Relaxed structures from a DFT study of gaseous Se(OMe); name: methoxoselenium

They can include metastable forms and fragments. An ion may have rearranged or come apart. Learned potentials proposed many of the starting structures.

The neutral form of Se(OMe) (1 C, 3 H, 1 O and 1 Se atoms, doublet), relaxed in ωB97X-D3(BJ):
6
pbc="F F F"
Se -1.854 1.217 0.076
C 0.419 -0.267 0.032
O -0.626 0.286 -0.773
H 1.078 -0.807 -0.649
H 0.975 0.526 0.538
H 0.008 -0.955 0.776

The cation of Se(OMe) (1 C, 3 H, 1 O and 1 Se atoms, charge +1, triplet), relaxed in ωB97X-D3(BJ):
6
pbc="F F F"
Se -1.93 1.228 0.029
C 0.467 -0.29 0.056
O -0.674 0.357 -0.643
H 1.035 -0.749 -0.748
H 1.036 0.487 0.563
H 0.065 -1.033 0.744

The anion of Se(OMe) (1 C, 3 H, 1 O and 1 Se atoms, charge -1, singlet), relaxed in ωB97X-D3(BJ):
6
pbc="F F F"
Se -1.869 1.241 0.133
C 0.401 -0.262 0.004
O -0.584 0.264 -0.825
H 1.115 -0.821 -0.621
H 0.951 0.525 0.547
H -0.014 -0.947 0.762
